Relaxed structures: Pnma InSbS3(001) on C2/c Nb2O5(100)

3 cells of InSbS3(001) on 4 of Nb2O5(100), with [100] along [010]; the film is strained by +4.5% and −3.4% in the plane and −0.8% along its normal. The learned potential PET-MAD placed the film on the substrate, for up to three pairs of terminations. DFT then relaxed up to 6 Å on each side of the interface, with the rest of the substrate held and the rest of the film rigid, and the same atoms of each slab alone.

The interface (18 In, 48 Nb, 120 O, 54 S and 18 Sb atoms), relaxed in r2SCAN+rVV10:
258
Lattice="9.7361 0 0 0 11.0894 0 0 0 51.2" pbc="T T F"
O 4.728 2.349 6.528
O 9.596 2.349 6.528
O 0.142 5.122 6.532
O 5.01 5.122 6.532
O 4.728 7.894 6.528
O 9.596 7.894 6.528
O 0.142 10.666 6.532
O 5.01 10.666 6.532
Nb 3.782 0.767 7.33
Nb 8.65 0.767 7.33
O 2.331 2.125 7.313
O 7.199 2.125 7.313
Nb 1.077 3.539 7.328
Nb 5.945 3.539 7.328
O 2.537 4.896 7.311
O 7.405 4.896 7.311
Nb 3.782 6.312 7.33
Nb 8.65 6.312 7.33
O 2.331 7.67 7.313
O 7.199 7.67 7.313
Nb 1.077 9.084 7.328
Nb 5.945 9.084 7.328
O 2.537 10.441 7.311
O 7.405 10.441 7.311
O 4.353 0.87 9.12
O 9.222 0.87 9.12
O 0.513 3.641 9.121
O 5.381 3.641 9.121
O 4.353 6.415 9.12
O 9.222 6.415 9.12
O 0.513 9.186 9.121
O 5.381 9.186 9.121
O 2.152 0.005 10.457
O 7.021 0.005 10.457
O 2.714 2.777 10.457
O 7.582 2.777 10.457
O 2.152 5.55 10.457
O 7.021 5.55 10.457
O 2.714 8.322 10.457
O 7.582 8.322 10.457
Nb 3.685 1.32 10.858
Nb 8.553 1.32 10.858
Nb 1.184 4.093 10.858
Nb 6.053 4.093 10.858
Nb 3.685 6.865 10.858
Nb 8.553 6.865 10.858
Nb 1.184 9.637 10.858
Nb 6.053 9.637 10.858
O 0.352 2.2 11.664
O 5.22 2.2 11.664
O 4.516 4.972 11.664
O 9.384 4.972 11.664
O 0.352 7.744 11.664
O 5.22 7.744 11.664
O 4.516 10.517 11.664
O 9.384 10.517 11.664
O 2.786 1.142 12.755
O 7.654 1.142 12.755
O 2.082 3.915 12.755
O 6.95 3.915 12.755
O 2.786 6.687 12.755
O 7.654 6.687 12.755
O 2.082 9.459 12.755
O 6.95 9.459 12.755
Nb 1.259 2.033 13.571
Nb 6.127 2.033 13.571
Nb 3.609 4.805 13.571
Nb 8.477 4.805 13.571
Nb 1.259 7.578 13.571
Nb 6.127 7.578 13.571
Nb 3.609 10.35 13.571
Nb 8.477 10.35 13.571
O 0.276 0.571 13.953
O 5.144 0.571 13.953
O 4.592 3.344 13.953
O 9.46 3.344 13.953
O 0.276 6.116 13.953
O 5.144 6.116 13.953
O 4.592 8.888 13.953
O 9.46 8.888 13.953
O 1.948 2.5 15.292
O 6.816 2.5 15.292
O 2.92 5.272 15.292
O 7.788 5.272 15.292
O 1.948 8.045 15.292
O 6.816 8.045 15.292
O 2.92 10.817 15.292
O 7.788 10.817 15.292
O 4.592 1.657 16.632
O 9.46 1.657 16.632
O 0.276 4.429 16.632
O 5.144 4.429 16.632
O 4.592 7.201 16.632
O 9.46 7.201 16.632
O 0.276 9.974 16.632
O 5.144 9.974 16.632
Nb 3.609 0.195 17.014
Nb 8.477 0.195 17.014
Nb 1.259 2.967 17.014
Nb 6.127 2.967 17.014
Nb 3.609 5.739 17.014
Nb 8.477 5.739 17.014
Nb 1.259 8.512 17.014
Nb 6.127 8.512 17.014
O 2.082 1.086 17.829
O 6.95 1.086 17.829
O 2.786 3.858 17.829
O 7.654 3.858 17.829
O 2.082 6.63 17.829
O 6.95 6.63 17.829
O 2.786 9.403 17.829
O 7.654 9.403 17.829
O 4.519 0.036 18.931
O 9.384 0.014 18.903
O 0.351 2.812 18.914
O 5.21 2.793 18.921
O 4.519 5.571 18.919
O 9.385 5.575 18.933
O 0.35 8.341 18.932
O 5.215 8.348 18.919
Nb 1.179 0.915 19.701
Nb 6.054 0.93 19.739
Nb 3.678 3.693 19.732
Nb 8.57 3.709 19.748
Nb 6.043 6.464 19.729
Nb 3.69 9.241 19.742
Nb 8.555 9.237 19.734
Nb 1.169 6.477 19.778
O 2.703 2.22 20.119
O 7.577 2.25 20.106
O 2.157 5.005 20.128
O 7.027 5.009 20.131
O 2.704 7.781 20.139
O 7.581 7.775 20.119
O 2.145 10.543 20.122
O 7.038 10.557 20.126
O 0.336 1.362 21.357
O 4.408 4.151 21.431
O 5.372 6.96 21.445
O 5.478 1.383 21.506
O 9.197 4.133 21.51
O 0.492 6.862 21.511
O 4.379 9.71 21.454
O 9.232 9.654 21.479
O 2.268 2.916 22.82
O 2.534 0.223 22.975
Nb 1.05 1.557 23.087
O 2.465 5.623 23.129
O 2.26 8.516 23.062
Nb 3.772 4.217 23.217
O 7.405 5.713 23.218
Nb 3.729 9.91 23.231
O 7.444 0.139 23.298
Nb 6.013 1.474 23.312
Nb 8.61 4.309 23.302
Nb 1.167 7.052 23.31
Nb 5.899 7.094 23.25
O 7.181 8.469 23.291
Nb 8.695 9.781 23.278
O 7.207 2.94 23.453
O 4.635 2.631 23.949
O 4.965 5.46 23.955
O 4.618 8.229 23.972
O 0.21 10.965 24.01
O 5.01 11.002 24.033
O 9.653 2.655 24.076
O 9.596 8.213 24.141
O 0.114 5.396 24.225
S 2.398 7.006 25.815
S 2.548 3.369 25.891
S 2.599 10.598 25.949
Sb 0.951 5.146 26.705
Sb 1.04 1.434 26.846
Sb 0.984 8.838 26.831
S 5.72 1.467 26.993
S 5.695 5.188 27.065
S 5.685 8.777 27.055
In 4.221 3.323 27.967
In 4.268 10.681 27.954
In 4.183 6.979 28.106
S 8.913 3.271 28.468
S 8.87 6.997 28.478
S 8.923 10.714 28.475
S 2.377 5.17 28.831
S 2.432 1.447 28.85
S 2.368 8.809 28.891
In 7.054 1.46 29.166
In 7.033 5.144 29.216
In 7.04 8.825 29.203
S 5.585 3.284 30.193
S 5.605 10.699 30.178
S 5.603 6.99 30.268
Sb 0.337 3.298 30.722
Sb 0.36 6.993 30.678
Sb 0.34 10.69 30.738
S 8.523 1.449 31.451
S 8.523 5.145 31.451
S 8.523 8.842 31.451
S 3.651 1.44 32.503
S 3.651 5.136 32.503
S 3.651 8.833 32.503
Sb 5.2 3.295 33.274
Sb 5.2 6.991 33.274
Sb 5.2 10.688 33.274
S 0.702 3.279 33.722
S 0.702 6.976 33.722
S 0.702 10.672 33.722
In 2.171 1.434 34.737
In 2.171 5.13 34.737
In 2.171 8.827 34.737
S 7.128 1.471 35.051
S 7.128 5.168 35.051
S 7.128 8.864 35.051
S 3.979 3.29 35.506
S 3.979 6.987 35.506
S 3.979 10.683 35.506
In 8.932 3.322 35.825
In 8.932 7.019 35.825
In 8.932 10.716 35.825
S 0.661 1.48 36.839
S 0.661 5.176 36.839
S 0.661 8.873 36.839
Sb 5.903 1.469 37.275
Sb 5.903 5.165 37.275
Sb 5.903 8.862 37.275
S 7.45 3.319 38.058
S 7.45 7.015 38.058
S 7.45 10.712 38.058
S 2.583 3.326 39.12
S 2.583 7.023 39.12
S 2.583 10.719 39.12
Sb 1.025 1.478 39.856
Sb 1.025 5.175 39.856
Sb 1.025 8.871 39.856
S 5.497 1.48 40.345
S 5.497 5.176 40.345
S 5.497 8.873 40.345
In 4.061 3.328 41.383
In 4.061 7.025 41.383
In 4.061 10.721 41.383
S 8.718 3.33 41.679
S 8.718 7.027 41.679
S 8.718 10.723 41.679
S 2.206 1.478 42.086
S 2.206 5.174 42.086
S 2.206 8.871 42.086
In 6.877 1.482 42.551
In 6.877 5.179 42.551
In 6.877 8.875 42.551
S 5.433 3.33 43.528
S 5.433 7.026 43.528
S 5.433 10.723 43.528
Sb 0.274 3.335 43.768
Sb 0.274 7.031 43.768
Sb 0.274 10.728 43.768
S 8.541 1.485 44.715
S 8.541 5.182 44.715
S 8.541 8.878 44.715

The strained slab of Pnma InSbS3(001) alone (18 In, 54 S and 18 Sb atoms), relaxed in r2SCAN+rVV10:
90
Lattice="9.7361 0 0 0 11.0894 0 0 0 32" pbc="T T F"
S 2.593 3.29 6.549
S 2.594 6.986 6.55
S 2.593 10.682 6.549
Sb 1.14 1.441 7.505
Sb 1.139 5.138 7.505
Sb 1.139 8.834 7.505
S 5.702 1.44 7.737
S 5.702 5.137 7.737
S 5.702 8.834 7.737
In 4.25 3.289 8.705
In 4.251 6.985 8.706
In 4.25 10.682 8.705
S 8.916 3.29 9.188
S 8.916 6.986 9.187
S 8.915 10.682 9.188
S 2.422 1.441 9.588
S 2.422 5.138 9.588
S 2.422 8.834 9.586
In 7.066 1.44 9.891
In 7.066 5.137 9.891
In 7.066 8.833 9.891
S 5.616 3.289 10.916
S 5.616 6.985 10.917
S 5.616 10.681 10.916
Sb 0.349 3.29 11.428
Sb 0.348 6.986 11.427
Sb 0.349 10.683 11.428
S 8.534 1.442 12.165
S 8.534 5.138 12.165
S 8.534 8.835 12.165
S 3.662 1.433 13.217
S 3.662 5.129 13.217
S 3.662 8.825 13.217
Sb 5.212 3.288 13.988
Sb 5.212 6.984 13.988
Sb 5.212 10.681 13.988
S 0.714 3.272 14.435
S 0.714 6.969 14.435
S 0.714 10.665 14.435
In 2.182 1.427 15.451
In 2.182 5.123 15.451
In 2.182 8.82 15.451
S 7.139 1.464 15.765
S 7.139 5.16 15.765
S 7.139 8.857 15.765
S 3.99 3.283 16.22
S 3.99 6.979 16.22
S 3.99 10.676 16.22
In 8.943 3.315 16.539
In 8.943 7.012 16.539
In 8.943 10.708 16.539
S 0.672 1.473 17.553
S 0.672 5.169 17.553
S 0.672 8.866 17.553
Sb 5.914 1.462 17.988
Sb 5.914 5.158 17.988
Sb 5.914 8.855 17.988
S 7.461 3.312 18.771
S 7.461 7.008 18.771
S 7.461 10.704 18.771
S 2.594 3.319 19.834
S 2.594 7.016 19.834
S 2.594 10.712 19.834
Sb 1.037 1.471 20.57
Sb 1.037 5.167 20.57
Sb 1.037 8.864 20.57
S 5.508 1.472 21.059
S 5.508 5.169 21.059
S 5.508 8.866 21.059
In 4.072 3.321 22.097
In 4.072 7.018 22.097
In 4.072 10.714 22.097
S 8.729 3.323 22.392
S 8.729 7.019 22.392
S 8.729 10.716 22.392
S 2.217 1.471 22.8
S 2.217 5.167 22.8
S 2.217 8.864 22.8
In 6.888 1.475 23.265
In 6.888 5.171 23.265
In 6.888 8.868 23.265
S 5.445 3.323 24.242
S 5.445 7.019 24.242
S 5.445 10.716 24.242
Sb 0.285 3.328 24.482
Sb 0.285 7.024 24.482
Sb 0.285 10.72 24.482
S 8.552 1.478 25.429
S 8.552 5.175 25.429
S 8.552 8.871 25.429
